Relaxed surfaces of Ba2CaTeO6 (Fm-3m)

Miller indices refer to the conventional cell with roughly a = 8.4 Å. A slab's termination, or an adsorbate's site, needn't be the most stable one. Unless it was free, the lattice is the bulk crystal's, which may come from another functional.

A (310) slab (16 Ba, 8 Ca, 48 O and 8 Te atoms), relaxed in r2SCAN:
80
Lattice="8.4091 0 0 0 13.296 0 0 0 26.3277" pbc="T T F"
O 0 6.116 8.101
O 4.205 12.905 8.153
Ca 4.205 8.261 8.513
O 1.929 7.897 8.565
O 6.48 7.897 8.565
Ba 2.327 1.432 8.726
Ba 6.082 1.432 8.726
Te 0 7.882 8.709
O 4.205 3.225 9.007
O 0 9.744 9.004
O 0 3.216 9.278
O 4.205 10.196 9.361
Ba 2.054 5.233 9.804
Ba 6.356 5.233 9.804
Te 4.205 12.047 9.843
Ca 0 11.846 9.865
O 2.258 12.102 9.943
O 6.151 12.102 9.943
O 0 0.779 10.448
O 4.205 7.153 10.511
O 0 7.471 10.524
O 4.205 0.561 10.625
Te 0 2.62 11.101
O 1.933 2.63 11.142
O 6.476 2.63 11.142
Ca 4.205 2.722 11.231
Ba 2.133 9.362 11.156
Ba 6.276 9.362 11.156
O 0 4.474 11.702
O 4.205 11.425 11.697
O 4.205 4.826 11.934
O 0 11.11 12.005
O 2.281 6.659 12.433
Te 4.205 6.672 12.426
O 6.128 6.659 12.433
Ba 2.126 13.293 12.497
Ba 6.283 13.293 12.497
Ca 0 6.623 12.555
O 0 1.994 12.917
O 4.205 8.533 12.903
O 4.205 1.994 13.411
O 0 8.752 13.425
Ba 2.079 3.991 13.831
Ba 6.33 3.991 13.831
Ca 4.205 10.661 13.773
Te 0 10.613 13.902
O 1.924 10.625 13.895
O 6.485 10.625 13.895
O 4.205 6.174 14.322
O 0 12.459 14.394
O 0 5.86 14.631
O 4.205 12.81 14.626
Ca 0 1.267 15.097
O 2.271 1.358 15.186
Te 4.205 1.369 15.226
O 6.138 1.358 15.186
Ba 2.071 7.923 15.171
Ba 6.338 7.923 15.171
O 0 3.428 15.703
O 4.205 9.814 15.804
O 0 10.132 15.817
O 4.205 3.21 15.879
O 1.946 5.182 16.385
O 6.463 5.182 16.385
Te 0 5.238 16.485
Ca 4.205 5.439 16.463
Ba 2.151 12.051 16.524
Ba 6.258 12.051 16.524
O 4.205 0.772 17.05
O 0 7.088 16.966
O 0 0.764 17.32
O 4.205 7.54 17.324
Ba 1.877 2.556 17.602
Ba 6.532 2.556 17.602
Te 4.205 9.402 17.619
Ca 0 9.024 17.815
O 2.275 9.388 17.763
O 6.134 9.388 17.763
O 0 4.38 18.174
O 4.205 11.169 18.227

A (111) slab (12 Ba, 6 Ca, 36 O and 6 Te atoms), relaxed in r2SCAN:
60
Lattice="5.9461 0 0 0 10.299 0 0 0 30.365" pbc="T T F"
Ca 0 3.434 8.119
O 1.594 4.344 9.101
O 4.352 4.344 9.101
O 0 1.621 9.179
Ba 2.973 1.451 9.336
O 2.973 6.75 9.258
Ba 0 7.089 9.262
O 1.393 9.521 9.306
O 4.553 9.521 9.306
Te 2.973 5.144 10.229
Te 0 0.01 10.315
O 2.973 3.526 11.309
O 1.348 0.853 11.442
O 4.598 0.853 11.442
O 1.582 5.868 11.407
O 4.364 5.868 11.407
Ba 2.973 8.527 11.401
O 0 8.741 11.493
Ba 0 3.453 11.599
Ca 2.973 1.722 12.787
Ca 0 6.859 12.771
Ba 2.973 5.177 13.942
Ba 0 10.272 13.953
O 1.365 2.672 14.054
O 4.581 2.672 14.054
O 0 5.023 14.094
O 1.607 7.784 14.075
O 4.339 7.784 14.075
O 2.973 10.164 14.073
Te 0 3.433 15.183
Te 2.973 8.583 15.183
O 0 1.843 16.271
O 1.365 4.194 16.311
O 4.581 4.194 16.311
O 2.973 7.001 16.292
O 1.607 9.381 16.29
O 4.339 9.381 16.29
Ba 2.973 1.689 16.423
Ba 0 6.893 16.412
Ca 0 0.007 17.594
Ca 2.973 5.144 17.578
Ba 0 3.413 18.766
O 1.348 6.013 18.923
O 4.598 6.013 18.923
O 0 8.424 18.872
O 1.582 0.998 18.958
O 4.364 0.998 18.958
Ba 2.973 8.638 18.964
O 2.973 3.34 19.056
Te 0 6.856 20.05
Te 2.973 1.722 20.136
Ba 2.973 5.415 21.029
O 2.973 0.116 21.107
O 1.393 7.644 21.059
O 4.553 7.644 21.059
Ba 0 10.076 21.103
O 0 5.245 21.186
O 1.594 2.522 21.264
O 4.352 2.522 21.264
Ca 0 3.432 22.246

A (110) slab (8 Ba, 4 Ca, 24 O and 4 Te atoms), relaxed in r2SCAN:
40
Lattice="5.9461 0 0 0 8.4091 0 0 0 27.4484" pbc="T T F"
O 1.478 0 8.106
O 4.469 0 8.106
Te 0 0 9.254
Ba 2.973 1.816 9.305
Ba 2.973 6.593 9.305
O 0 1.975 9.374
Ca 0 4.205 9.379
O 0 6.434 9.374
O 1.34 0 10.746
O 4.606 0 10.746
O 1.639 4.205 10.759
O 4.307 4.205 10.759
Ba 0 2.043 12.218
O 2.973 2.276 12.171
Te 2.973 4.205 12.157
O 2.973 6.133 12.171
Ba 0 6.366 12.218
Ca 2.973 0 12.333
O 1.599 4.205 13.506
O 4.347 4.205 13.506
O 1.374 0 13.943
O 4.572 0 13.943
Ca 0 4.205 15.116
Ba 2.973 2.162 15.231
Ba 2.973 6.247 15.231
Te 0 0 15.292
O 0 1.928 15.278
O 0 6.481 15.278
O 1.334 0 16.69
O 4.612 0 16.69
O 1.633 4.205 16.702
O 4.313 4.205 16.702
Ca 2.973 0 18.07
O 2.973 2.23 18.075
Ba 0 2.388 18.143
Ba 0 6.021 18.143
O 2.973 6.179 18.075
Te 2.973 4.205 18.194
O 1.495 4.205 19.343
O 4.451 4.205 19.343

A (210) slab (12 Ba, 6 Ca, 36 O and 6 Te atoms), relaxed in r2SCAN:
60
Lattice="8.4091 0 0 -4.2046 9.4017 0 0 0 27.082" pbc="T T F"
Ba 1.901 8.845 8.122
O 0.145 3.879 8.2
O 1.943 5.877 8.547
O 4.549 1.248 8.815
O -1.859 5.523 8.899
Ca 4.257 5.766 8.94
O -0.175 0.782 9.013
Te 0.071 5.565 8.977
O -0.005 7.422 9.375
Ba 2.137 2.47 9.513
Ba 6.37 2.767 9.799
O 4.167 7.591 10.019
Ca 4.143 0.005 10.677
O 4.096 4.449 10.7
Te 4.184 9.39 10.738
O 1.896 0.065 10.768
O 0.199 5.024 10.751
O 2.237 9.287 10.833
O -0.067 1.756 11.533
Ba -2.105 6.641 11.691
Ba 2.139 6.634 11.758
O 4.204 1.962 11.87
Te 4.202 3.758 12.543
O 6.132 3.824 12.459
O 4.25 8.614 12.511
Ca 0.015 3.742 12.599
O 2.285 3.742 12.66
O -0.101 8.217 12.721
O 4.218 5.567 13.241
Ba 2.108 0.948 13.541
Ba 6.301 0.933 13.541
O -0.013 5.715 13.841
O 4.306 3.065 14.361
O 1.92 7.54 14.422
Te 0.003 7.524 14.539
Ca 4.19 7.54 14.483
O -0.046 2.668 14.571
O -1.928 7.458 14.623
O 0.001 9.32 15.212
Ba 2.065 4.648 15.324
Ba 6.31 4.641 15.391
O 0.067 0.124 15.549
O 1.968 1.995 16.249
O 6.513 1.816 16.314
Te 0.021 1.892 16.344
O 4.005 6.258 16.331
Ca 4.267 1.876 16.405
O 0.109 6.833 16.382
O 0.038 3.691 17.063
Ba -2.165 8.515 17.283
Ba 2.068 8.812 17.569
O 4.21 3.86 17.707
O 0.175 1.098 18.069
Ca -0.052 5.516 18.142
Te 4.133 5.717 18.105
O -2.346 5.759 18.183
O 3.86 0.632 18.267
O 2.261 5.405 18.535
O 4.06 7.403 18.882
Ba 2.304 2.437 18.96

A (100) slab (6 Ba, 3 Ca, 18 O and 3 Te atoms), relaxed in r2SCAN with the first 10 atoms held:
30
Lattice="5.9461 0 0 0 5.9461 0 0 0 26.4838" pbc="T T F"
Te 0 0 12.105
O 1.365 1.365 12.105
O 4.582 1.365 12.105
Ca 2.973 2.973 12.105
O 1.365 4.582 12.105
O 4.582 4.582 12.105
O 0 0 14.034
Ba 2.973 0 14.207
Ba 0 2.973 14.207
O 2.973 2.973 14.379
Ca 0 0 7.792
O 1.635 1.635 7.937
O 4.312 1.635 7.937
O 1.635 4.312 7.937
O 4.312 4.312 7.937
Te 2.973 2.973 8.068
O 2.973 2.973 9.929
Ba 2.973 0 9.97
Ba 0 2.973 9.97
O 0 0 10.134
O 1.61 1.61 16.312
O 4.336 1.61 16.312
Te 2.973 2.973 16.317
O 1.61 4.336 16.312
O 4.336 4.336 16.312
Ca 0 0 16.385
Ba 2.973 0 18.284
Ba 0 2.973 18.284
O 2.973 2.973 18.258
O 0 0 18.598

A (511) slab (28 Ba, 14 Ca, 84 O and 14 Te atoms), relaxed in r2SCAN:
140
Lattice="11.8923 0 0 -2.9731 15.4485 0 0 0 27.1283" pbc="T T F"
Ca 5.954 1.473 7.984
O 7.587 2.658 8.423
O 4.305 2.625 8.469
O 1.703 2.692 8.468
O 10.189 2.682 8.494
O 3.035 10.467 8.485
O 8.947 10.492 8.492
Ba -0.036 10.586 8.538
Ba 5.952 10.584 8.529
Te 2.981 3.952 8.94
Te 8.913 3.956 8.94
O -0.228 13.122 8.946
O 4.345 5.242 8.986
O 7.57 5.269 8.978
O 5.778 13.105 8.964
O 1.661 5.293 9.169
O 10.248 5.28 9.188
Ba 3.102 13.04 9.317
Ba 9.007 13.117 9.285
Ca 5.951 6.803 9.438
Ca 0.004 6.807 9.47
O 5.999 0.381 9.895
Ba 2.81 0.491 9.908
Ba 9.068 0.492 9.919
O -1.539 8.487 9.912
O 1.528 8.497 9.881
O 4.412 8.46 9.924
O 7.471 8.494 9.877
O 0.024 0.4 10.096
Te 2.975 9.713 10.243
Te 8.914 9.728 10.247
Ba 0.003 3.328 10.55
O 8.797 3.542 10.748
O 1.63 11.071 10.71
O 7.556 11.06 10.731
O 3.057 3.546 10.752
Ba 5.945 3.467 10.832
O -1.621 11.044 10.782
O 4.343 11.029 10.782
Ca 0.009 12.623 11.141
Ca 5.96 12.607 11.178
Ba 2.941 6.343 11.516
Ba 8.955 6.349 11.513
O 1.629 14.139 11.524
O 5.966 6.16 11.647
O 4.328 14.117 11.603
O 7.552 14.109 11.635
O 0.018 6.22 11.671
O -1.62 14.092 11.687
Te 5.949 0.012 11.876
Te 8.914 15.442 11.972
O 4.581 1.336 12.123
O 2.943 9.16 12.111
O 8.877 9.154 12.11
O 7.323 1.32 12.169
O 1.385 1.296 12.297
O 10.504 1.313 12.254
Ba -0.001 9.142 12.309
Ba 5.947 9.142 12.275
Ca 2.962 2.848 12.842
Ca 8.934 2.855 12.841
Ba 2.974 11.99 13.147
Ba 8.923 11.995 13.147
O 10.519 4.417 13.23
O 1.36 4.394 13.254
O 4.588 4.4 13.254
O 7.292 4.381 13.281
O 0.051 11.901 13.299
O 5.977 11.872 13.378
Te 0 5.722 13.564
Te 5.946 5.722 13.564
O 4.6 7.063 13.847
O 2.942 15.02 13.75
O 8.868 14.991 13.83
O 1.374 7.027 13.898
O 7.305 7.043 13.874
O 10.533 7.049 13.874
Ba -0.003 14.897 13.981
Ba 5.945 14.902 13.981
Ca 2.959 8.589 14.288
Ca 8.93 8.595 14.287
Ba 0.001 2.301 14.82
O -1.385 10.147 14.831
Ba 5.946 2.301 14.853
O 1.389 10.131 14.874
O 3.015 2.29 15.019
O 8.949 2.283 15.017
O 4.569 10.123 14.959
O 7.311 10.107 15.005
Te 0.005 11.45 15.157
Te 5.943 11.431 15.252
O -1.353 12.8 15.441
O -0.018 5.223 15.457
O 5.926 5.283 15.481
O 1.367 12.783 15.493
O 4.591 12.774 15.525
Ba 2.937 5.094 15.615
Ba 8.951 5.1 15.612
O 7.29 12.753 15.604
Ca 2.959 14.285 15.95
Ca 8.91 14.269 15.987
O 1.621 0.4 16.346
O 7.55 0.414 16.346
Ba 5.947 7.976 16.296
O 4.336 0.383 16.397
O 10.262 0.373 16.419
O 3.095 7.901 16.38
O 8.836 7.897 16.376
Ba -0.003 8.115 16.578
Te 2.978 1.716 16.882
Te 8.917 1.73 16.886
O -0.024 11.044 17.033
O 10.365 2.946 17.247
O 1.539 2.957 17.217
O 7.481 2.983 17.205
Ba 2.824 10.951 17.21
Ba 9.082 10.952 17.221
O 5.893 11.062 17.233
O 4.422 2.949 17.252
Ca -0.004 4.637 17.659
Ca 5.941 4.64 17.69
Ba -0.088 13.774 17.843
Ba 5.817 13.852 17.811
O 1.644 6.163 17.941
O 10.231 6.15 17.96
O 7.547 6.201 18.143
O 4.322 6.175 18.151
Te 2.979 7.487 18.189
Te 8.911 7.492 18.188
O 3.141 13.787 18.165
O 9.147 13.77 18.183
Ba 0.036 0.858 18.591
Ba 5.94 0.859 18.599
O 2.945 0.951 18.637
O 8.857 0.977 18.643
O 1.703 8.761 18.634
O 4.305 8.785 18.705
O 7.588 8.818 18.659
O 10.19 8.751 18.661
Ca 5.938 9.971 19.144
